Relaxed surfaces of Ti2NbB4 (Imm2)

Miller indices refer to the conventional cell with roughly a = 3.3 Å, b = 3.1 Å, c = 13.8 Å. A slab's termination, or an adsorbate's site, needn't be the most stable one. Unless it was free, the lattice is the bulk crystal's, which may come from another functional.

A (001) slab (8 B, 2 Nb and 4 Ti atoms), relaxed in r2SCAN with the first 6 atoms held:
14
Lattice="3.0605 0 0 0 3.275 0 0 0 26.8423" pbc="T T F"
B 0 1.638 10.862
B 1.53 1.638 11.78
Ti 0 0 12.515
Nb 1.53 1.638 14.327
B 0 0 15.105
B 1.53 0 16.043
Nb 0 0 7.435
B 1.53 1.638 8.195
B 0 1.638 9.096
Ti 1.53 0 9.979
Ti 0 1.638 16.921
B 1.53 0 17.808
B 0 0 18.705
Ti 1.53 1.638 19.387

A (112) slab (20 B, 5 Nb and 10 Ti atoms), relaxed in r2SCAN with the first 9 atoms held:
35
Lattice="4.4825 0 0 -0.1516 7.2889 0 0 0 24.3131" pbc="T T F"
B 0 4.88 10.538
B 0.152 1.029 11.647
Ti 2.393 1.729 11.872
B 3.438 5.43 11.89
Ti 1.196 6.263 12.159
Nb 0.152 3.454 12.428
B 3.438 7.102 12.429
B 2.393 4.194 12.667
B 2.544 0.343 13.775
B 4.407 2.447 7.529
Ti 2.12 3.057 7.631
B 3.203 6.773 7.744
Ti 1.03 0.339 7.986
B 3.316 1.162 8.111
Nb 4.353 4.82 8.18
B 2.108 5.585 8.335
B 2.255 1.706 9.516
Ti 0.005 2.432 9.776
B 1.051 6.111 9.756
Ti 3.291 6.951 10.069
B 1.198 0.498 10.295
Nb 2.245 4.146 10.277
Ti 0.305 1.059 14.025
B 1.34 4.737 14.028
Ti 3.586 5.575 14.248
Nb 2.529 2.759 14.549
B 1.337 6.415 14.563
B 0.285 3.484 14.811
B 0.261 6.941 15.934
Ti 2.675 0.373 16.105
B 3.72 4.06 16.259
Ti 1.493 4.887 16.328
B 3.66 5.758 16.562
Nb 0.406 2.111 16.729
B 2.616 2.77 16.845

A (107) slab (28 B, 7 Nb and 14 Ti atoms), relaxed in r2SCAN with the first 17 atoms held:
49
Lattice="3.0605 0 0 1.5303 13.3984 0 0 0 26.3494" pbc="T T F"
B 1.53 5.936 11.391
Ti 3.061 7.793 11.486
B 1.53 9.647 11.585
Ti 1.53 3.679 11.957
B 3.061 5.461 12.176
B 3.061 12.935 12.477
Nb 3.061 1.34 12.66
B 1.53 8.738 13.087
Ti 3.061 10.595 13.181
B 1.53 12.449 13.28
Ti 1.53 6.481 13.653
B 3.061 8.262 13.872
B 1.53 2.338 14.173
Nb 3.061 4.142 14.356
B 1.53 11.54 14.783
Ti 3.061 13.396 14.877
B 3.061 1.852 14.976
B 3.061 4.568 7.509
Nb 1.53 6.279 7.626
B 1.53 0.498 8.121
Ti 3.061 2.23 8.148
B 1.53 4.043 8.084
Ti 3.061 11.563 8.604
B 1.53 13.336 8.691
B 3.061 7.307 9.127
Nb 1.53 9.133 9.269
B 1.53 3.149 9.679
Ti 3.061 5.012 9.824
B 1.53 6.825 9.887
Ti 1.53 0.903 10.318
B 3.061 2.675 10.461
B 3.061 10.127 10.776
Nb 1.53 11.938 10.935
Ti 1.53 9.278 15.396
B 3.061 11.065 15.593
B 1.53 5.125 15.901
Nb 3.061 6.923 16.011
B 3.061 0.959 16.481
Ti 1.53 2.788 16.526
B 3.061 4.644 16.693
Ti 1.53 12.104 17.039
B 1.53 0.501 17.223
B 1.53 7.895 17.65
Nb 3.061 9.672 17.765
Ti 1.53 5.569 18.207
B 3.061 7.338 18.249
B 3.061 3.737 18.287
Ti 3.061 1.534 18.686
B 1.53 3.181 18.829

A (105) slab (20 B, 5 Nb and 10 Ti atoms), relaxed in r2SCAN with the first 9 atoms held:
35
Lattice="3.0605 0 0 1.5303 10.7314 0 0 0 24.0261" pbc="T T F"
B 1.53 10.045 10.285
B 1.53 8.91 11.624
B 1.53 2.42 11.685
Ti 1.53 6.592 11.827
Ti 3.061 10.729 12.011
Nb 3.061 4.171 12.151
B 3.061 8.317 12.325
B 3.061 1.813 12.402
B 3.061 0.678 13.741
B 1.53 4.041 7.542
Ti 1.53 1.672 7.621
B 3.061 8.166 7.573
Ti 3.061 5.738 7.83
Nb 1.53 9.885 7.922
B 3.061 3.402 8.037
B 1.53 7.546 8.042
B 1.53 6.43 9.481
B 3.061 10.649 9.565
Ti 1.53 4.105 9.772
Ti 3.061 8.25 9.93
Nb 3.061 1.676 10.006
B 3.061 5.838 10.184
B 1.53 4.901 13.835
Ti 1.53 9.083 13.983
Ti 1.53 2.484 14.088
Nb 3.061 6.663 14.218
B 1.53 0.08 14.459
B 3.061 4.305 14.544
B 3.061 3.171 15.977
B 1.53 7.373 15.975
Ti 3.061 0.88 16.066
Ti 1.53 4.993 16.187
B 1.53 2.554 16.412
Nb 3.061 9.115 16.394
B 3.061 6.726 16.493
